Relaxed point defects in Li4Ag2Te6Sr6Ba6Sc6Hf3O24 (F222)

Each is one defect in a periodic cell, named by the atoms that it adds and removes. Nearby atoms may have rearranged, and its site needn't be the most stable one. Unless it was free, the lattice is the bulk crystal's, which may come from another functional.

N in place of one O atom (Ag4Ba12Hf6Li8NO47Sc12Sr12Te12, charge -1), relaxed in r2SCAN:
114
Lattice="-2.9689 -8.8958 0 -11.8754 0 0 -2.9689 0 -18.8396" pbc="T T T"
Ag -14.837 -6.015 -18.828
Ag -8.9 -6.018 -18.832
Ag -11.862 -2.881 -18.836
Ag -5.932 -2.882 -18.827
Te -7.42 -4.453 -17.057
Te -13.352 -4.444 -17.055
Te -16.376 -7.518 -17.035
Te -10.435 -7.516 -17.037
Te -10.329 -1.383 -17.032
Te -4.389 -1.38 -17.036
Ba -10.38 -4.449 -15.391
Ba -4.442 -4.448 -15.397
Sr -13.364 -7.417 -15.216
Sr -7.432 -7.429 -15.207
Sr -13.338 -1.467 -15.206
Sr -7.401 -1.478 -15.221
O -5.964 -5.957 -13.756
O -14.803 -5.946 -13.75
O -5.959 -2.953 -13.761
O -8.9 -0.001 -13.764
O -14.838 -8.888 -13.734
O -8.882 -5.955 -13.736
O -11.892 -5.947 -13.723
O -14.801 -2.935 -13.742
O -11.877 -2.948 -13.738
O -8.868 -2.94 -13.72
O -5.935 -0.008 -13.733
O -2.965 -0.001 -13.711
Sc -16.326 -7.374 -13.459
Sc -10.394 -7.397 -13.459
Sc -7.42 -4.454 -13.453
Sc -13.359 -4.439 -13.453
Sc -10.379 -1.495 -13.463
Sc -4.453 -1.518 -13.456
Ba -13.384 -7.387 -11.501
O -10.409 -7.37 -11.478
Ba -7.416 -7.407 -11.504
O -4.417 -7.27 -11.486
O -7.336 -4.464 -11.476
O -13.267 -4.43 -11.474
O -4.506 -1.635 -11.483
Ba -13.381 -1.476 -11.502
O -10.378 -1.536 -11.48
Ba -7.411 -1.503 -11.502
Sr -10.504 -4.427 -11.392
Sr -4.552 -4.431 -11.321
O -14.8 -8.873 -9.43
O -11.878 -8.891 -9.408
N -5.941 -8.893 -9.43
Hf -10.387 -7.405 -9.422
Hf -4.496 -7.443 -9.418
O -8.876 -5.958 -9.444
O -14.77 -5.927 -9.415
O -11.78 -5.844 -9.428
O -5.839 -5.816 -9.389
Hf -13.387 -4.449 -9.416
Hf -7.443 -4.444 -9.419
O -3.061 -3.079 -9.4
O -11.878 -2.952 -9.433
O -8.979 -3.04 -9.437
O -5.983 -2.992 -9.396
Hf -10.407 -1.478 -9.422
Hf -4.427 -1.436 -9.418
O -5.991 -0.028 -9.425
Sr -4.563 -4.412 -7.493
O -10.385 -7.343 -7.365
O -4.396 -7.32 -7.351
O -7.422 -4.462 -7.362
O -13.236 -4.436 -7.364
Sr -10.483 -4.428 -7.446
O -10.39 -1.558 -7.363
O -4.504 -1.597 -7.352
Ba -13.381 -7.386 -7.336
Ba -7.411 -7.405 -7.337
Ba -13.385 -1.474 -7.337
Ba -7.415 -1.501 -7.336
Sc -10.383 -7.392 -5.38
Sc -4.438 -7.382 -5.38
Sc -7.436 -4.454 -5.385
Sc -13.352 -4.441 -5.388
Sc -10.392 -1.498 -5.376
Sc -4.462 -1.509 -5.38
O -14.836 -8.893 -5.084
O -8.876 -5.96 -5.09
O -5.956 -5.95 -5.111
O -2.918 -5.952 -5.104
O -11.883 -5.946 -5.103
O -5.97 -2.951 -5.113
O -11.89 -2.942 -5.097
O -8.885 -2.944 -5.1
O -2.937 -2.943 -5.11
O -8.901 0 -5.101
O -5.937 -0.006 -5.087
O -2.964 -0.001 -5.125
Sr -13.334 -7.417 -3.622
Sr -7.402 -7.426 -3.629
Sr -7.433 -1.479 -3.622
Sr -1.492 -1.472 -3.629
Ba -4.45 -4.449 -3.458
Ba -10.39 -4.449 -3.439
Te -10.341 -7.507 -1.81
Te -4.403 -7.503 -1.819
Te -7.41 -4.451 -1.794
Te -13.354 -4.448 -1.786
Te -10.428 -1.391 -1.816
Te -4.489 -1.396 -1.818
Li -8.897 -5.933 -0.001
Li -2.964 -5.934 -0.002
Li -11.866 -2.961 -0.001
Li -5.93 -2.967 -0.002
Li -11.868 0.001 -0.013
Li -8.9 -0.002 0.002
Li -5.929 -0.004 -0.01
Li -2.96 -0.002 -0.004

N in place of one O atom (Ag4Ba12Hf6Li8NO47Sc12Sr12Te12, charge +1), loosely relaxed in r2SCAN:
114
Lattice="-2.9689 -8.8958 0 -11.8754 0 0 -2.9689 0 -18.8396" pbc="T T T"
Te -16.386 -7.474 -17.081
Te -10.439 -7.5 -17.053
Te -7.383 -4.432 -17.114
Te -4.417 -1.36 -17.078
Te -13.343 -4.41 -17.046
Te -10.344 -1.374 -16.991
Ba -10.291 -4.474 -15.526
Ba -4.473 -4.438 -15.44
Sr -13.437 -1.398 -15.392
Sr -13.392 -7.372 -15.348
Sr -7.33 -1.441 -15.276
Sr -7.424 -7.397 -15.241
O -5.961 -8.868 -13.77
O -14.842 -6.086 -13.847
O -14.714 -2.848 -13.832
O -8.821 -2.832 -13.809
O -11.936 -0.232 -13.775
O -8.903 -8.877 -13.735
O -11.925 -8.686 -13.732
O -8.825 -5.912 -13.749
O -5.942 -5.942 -13.698
O -5.913 -2.93 -13.739
Sc -16.363 -7.423 -13.453
N -11.813 -5.624 -13.528
Sc -4.434 -1.485 -13.453
Sc -10.204 -1.336 -13.483
Sc -10.319 -7.307 -13.434
Sc -13.636 -4.531 -13.36
Sc -7.393 -4.411 -13.446
O -11.636 -4.085 -13.386
O -10.262 -7.394 -11.456
Ba -7.406 -7.393 -11.487
O -4.398 -7.375 -11.465
O -7.471 -4.423 -11.465
O -4.408 -1.576 -11.46
Ba -13.374 -1.472 -11.482
O -10.345 -1.498 -11.518
Ba -7.373 -1.475 -11.472
Ba -13.372 -7.387 -11.447
O -13.862 -4.466 -11.401
Sr -10.308 -4.524 -11.346
Sr -4.552 -4.438 -11.22
O -11.885 -5.905 -9.584
O -11.904 -2.988 -9.591
O -5.923 -5.902 -9.469
O -5.933 -2.983 -9.45
O -2.972 -0.017 -9.453
Hf -10.401 -7.405 -9.405
Hf -4.458 -7.41 -9.381
O -8.93 -5.902 -9.36
Hf -13.393 -4.445 -9.398
Hf -7.444 -4.444 -9.386
O -8.945 -2.998 -9.388
Hf -10.409 -1.51 -9.435
Hf -4.457 -1.484 -9.376
O -11.882 -0.007 -9.424
O -8.918 -0.005 -9.428
O -5.953 -0.002 -9.394
O -14.891 -5.924 -9.23
O -3.036 -3.007 -9.215
O -10.468 -7.314 -7.363
O -13.129 -4.46 -7.37
O -7.336 -4.433 -7.358
O -10.462 -1.574 -7.385
O -4.553 -7.451 -7.346
Ba -13.38 -7.409 -7.3
Ba -7.439 -7.398 -7.289
Sr -10.422 -4.452 -7.315
Sr -4.483 -4.429 -7.299
Ba -13.379 -1.492 -7.293
Ba -7.44 -1.49 -7.3
O -4.522 -1.455 -7.339
Sc -10.409 -7.391 -5.366
Sc -4.473 -7.41 -5.359
Sc -13.341 -4.449 -5.393
Sc -7.424 -4.441 -5.376
Sc -10.415 -1.499 -5.383
Sc -4.478 -1.476 -5.353
O -8.899 -5.935 -5.166
O -2.959 -5.939 -5.219
O -2.963 -2.958 -5.196
O -8.901 -2.947 -5.15
O -14.857 -8.894 -5.087
O -8.93 -8.876 -5.075
O -11.9 -5.949 -5.068
O -5.965 -5.942 -5.108
O -11.903 -2.94 -5.1
O -5.971 -2.935 -5.122
O -8.925 -0.003 -5.124
O -2.988 -0.002 -5.065
Sr -13.357 -7.42 -3.62
Sr -7.423 -7.405 -3.604
Sr -7.454 -1.468 -3.616
Sr -1.506 -1.482 -3.611
Ba -4.451 -4.44 -3.457
Ba -10.391 -4.44 -3.432
Te -4.416 -7.491 -1.858
Te -10.348 -7.494 -1.818
Te -13.35 -4.45 -1.826
Te -7.411 -4.433 -1.801
Te -10.432 -1.383 -1.824
Te -4.518 -1.385 -1.841
Li -5.946 -8.878 -0.054
Li -2.979 -8.873 -0.052
Li -2.964 -5.923 -0.064
Ag -2.95 -2.857 -0.065
Li -11.879 -8.88 -0.019
Li -8.913 -8.893 -0.02
Ag -11.849 -5.975 -0.008
Ag -5.927 -6.012 -0.022
Li -8.903 -5.915 -0.025
Li -11.874 -2.952 -0.031
Ag -8.892 -2.857 -0.017
Li -5.927 -2.946 -0.024

N in place of one O atom (Ag4Ba12Hf6Li8NO47Sc12Sr12Te12, atomic moments summing to 0.4 μB), loosely relaxed in r2SCAN:
114
Lattice="-2.9689 -8.8958 0 -11.8754 0 0 -2.9689 0 -18.8396" pbc="T T T"
Ag -11.875 -2.855 -18.832
Te -16.391 -7.47 -17.077
Te -10.434 -7.494 -17.068
Te -13.374 -4.409 -17.057
Te -7.431 -4.433 -17.09
Te -4.408 -1.361 -17.074
Te -10.328 -1.349 -17.043
Ba -10.376 -4.456 -15.448
Ba -4.49 -4.421 -15.433
Sr -13.389 -7.369 -15.275
Sr -7.366 -1.464 -15.256
Sr -13.383 -1.377 -15.332
Sr -7.424 -7.407 -15.239
O -11.849 -8.845 -13.79
O -14.92 -5.958 -13.819
O -8.842 -5.966 -13.766
O -14.758 -2.866 -13.83
O -8.86 -2.889 -13.779
O -5.907 -0.026 -13.759
O -5.942 -8.865 -13.741
N -11.965 -5.99 -13.687
O -5.973 -5.93 -13.662
O -5.929 -2.958 -13.668
O -11.882 -0.028 -13.737
Sc -16.347 -7.388 -13.454
Sc -10.331 -7.386 -13.458
Sc -4.425 -1.492 -13.462
Sc -10.273 -1.381 -13.495
Sc -13.543 -4.5 -13.413
Sc -7.451 -4.433 -13.447
O -11.531 -4.652 -13.173
Ba -13.347 -7.378 -11.5
O -10.29 -7.414 -11.46
Ba -7.411 -7.392 -11.511
O -4.396 -7.333 -11.459
O -7.518 -4.431 -11.454
O -10.355 -1.535 -11.502
Ba -7.382 -1.48 -11.508
O -4.386 -1.544 -11.462
Ba -13.373 -1.44 -11.498
Sr -4.557 -4.46 -11.426
O -13.84 -4.447 -11.426
Sr -10.217 -4.424 -11.199
O -11.862 -5.88 -9.551
O -11.872 -2.99 -9.558
O -5.904 -5.88 -9.488
O -5.908 -2.983 -9.485
O -11.895 -8.88 -9.422
O -8.919 -8.892 -9.392
O -5.947 -8.88 -9.436
Hf -10.398 -7.397 -9.417
Hf -4.453 -7.389 -9.395
Hf -13.398 -4.431 -9.429
Hf -7.408 -4.434 -9.383
Hf -10.405 -1.48 -9.425
Hf -4.45 -1.48 -9.397
O -11.892 -0.003 -9.419
O -8.921 -5.887 -9.343
O -8.915 -2.972 -9.35
O -14.87 -5.912 -9.22
O -2.994 -2.964 -9.208
O -10.462 -7.329 -7.363
O -13.148 -4.445 -7.372
O -7.235 -4.428 -7.358
Sr -4.484 -4.429 -7.386
O -10.466 -1.544 -7.377
Ba -13.375 -7.386 -7.309
Ba -7.439 -7.399 -7.3
O -4.552 -7.4 -7.348
Sr -10.497 -4.448 -7.308
Ba -13.381 -1.478 -7.305
Ba -7.437 -1.476 -7.307
O -4.537 -1.47 -7.345
Sc -10.404 -7.383 -5.369
Sc -4.473 -7.391 -5.361
Sc -13.357 -4.434 -5.397
Sc -7.412 -4.431 -5.381
Sc -10.413 -1.483 -5.381
Sc -4.479 -1.475 -5.359
O -8.893 -5.922 -5.186
O -2.952 -5.933 -5.202
O -8.897 -2.937 -5.167
O -2.958 -2.94 -5.185
O -14.857 -8.88 -5.092
O -11.892 -8.885 -5.123
O -8.926 -8.866 -5.083
O -5.957 -8.887 -5.087
O -11.893 -5.93 -5.097
O -5.966 -5.938 -5.082
O -11.9 -2.931 -5.115
O -5.974 -2.918 -5.096
Sr -13.356 -7.404 -3.625
Sr -7.423 -7.397 -3.608
Sr -7.452 -1.46 -3.615
Sr -1.505 -1.468 -3.619
Ba -4.455 -4.432 -3.455
Ba -10.389 -4.427 -3.443
Te -4.409 -7.485 -1.857
Te -4.503 -1.378 -1.85
Te -10.354 -7.478 -1.841
Te -13.358 -4.432 -1.83
Te -7.423 -4.425 -1.809
Te -10.43 -1.373 -1.835
Li -11.868 -8.873 -0.016
Li -8.904 -8.873 -0.035
Li -5.943 -8.875 -0.04
Li -2.973 -8.87 -0.044
Ag -11.86 -5.972 -0.017
Ag -5.94 -6.008 -0.029
Li -8.912 -5.905 -0.004
Li -2.976 -5.908 -0.041
Li -11.876 -2.945 -0.025
Li -5.945 -2.933 -0.015
Ag -2.973 -2.866 -0.03
